Computed properties of Ag2IrI6 (R-3)

This crystal was modelled from Ag2IrCl6 (R-3; itself a constructed crystal) by replacing Cl by I.

The geometry is from r2SCAN+D3(BJ) (our DFT code, 500 eV cutoff) under symmetry constraints. Values from the hybrid HSE06+D3(BJ) (our DFT code), rVV10 (our DFT code) and BEEF-vdW (VASP) follow a separate relaxation.

Computing times, on virtual CPUs of a shared AMD EPYC server
Method | k-points | One run
r2SCAN+D3(BJ) (our DFT code) | 6×6×6 | 1.9 min on 1 CPU
rVV10 (our DFT code) | 6×6×6 | 76 s on 1 CPU
BEEF-vdW (VASP) | 6×6×6 | not given
r2SCAN+D3(BJ)-ATM (our DFT code) | 6×6×6 | 73 s on 1 CPU
HISS (our DFT code) | 6×6×6 | 2.2 min on 12 CPUs
HSE06+D3(BJ) (our DFT code) | 6×6×6 | 2.8 min on 12 CPUs
One run is the wall time to compute the 9-atom cell from scratch, at fixed geometry with those k-points, plus any analysis of its bands, orbitals and charges, which differs between methods.

The formation energy's elemental references include the I2 molecule. HSE06+D3(BJ) (our DFT code): In tests on layered crystals, this functional made a layer's own lattice about 1% too small, and put the layers about 3% too close. HSE06+D3(BJ) tends to make a metal's bands too wide and its moments too large, so a GGA is often nearer to measurement. BEEF-vdW is a GGA with nonlocal correlation for dispersion forces, fitted with surface chemistry in mind. The density of states is a broadened average over interpolated bands, and can be 20% or more from the value at the Fermi level itself.

data_Ag2IrI6
_symmetry_space_group_name_H-M 'R-3'
_symmetry_Int_Tables_number 148
_cell_length_a 7.236
_cell_length_b 7.236
_cell_length_c 19.078
_cell_angle_alpha 90
_cell_angle_beta 90
_cell_angle_gamma 120
loop_
_atom_site_label
_atom_site_fract_x
_atom_site_fract_y
_atom_site_fract_z
I1 0.0091 0.3053 0.0817
Ag1 0 0 0.3288
Ir1 0 0 0

Formation energy (eV/atom): r2SCAN+D3(BJ) gives −0.431, HSE06+D3(BJ) gives −0.509, rVV10 gives −0.487, BEEF-vdW gives −0.349
Volume per atom (Å³): r2SCAN+D3(BJ) gives 32.04, HSE06+D3(BJ) gives 29.77, rVV10 gives 32.55, BEEF-vdW gives 36.40
Bulk modulus (GPa): r2SCAN+D3(BJ) gives 21, rVV10 gives 25
Density of states at E_F (states/eV per atom): r2SCAN+D3(BJ) gives 0.96, HSE06+D3(BJ) gives 0.79, rVV10 gives 0.96, BEEF-vdW gives 1.18
Shear modulus (GPa): r2SCAN+D3(BJ) gives 7, rVV10 gives 9
Highest phonon at Γ (cm⁻¹): rVV10 gives 161

It has no band gap in r2SCAN+D3(BJ). It has none in HISS or HSE06+D3(BJ) either.

At 0 K, rVV10 finds no imaginary vibration at the zone centre.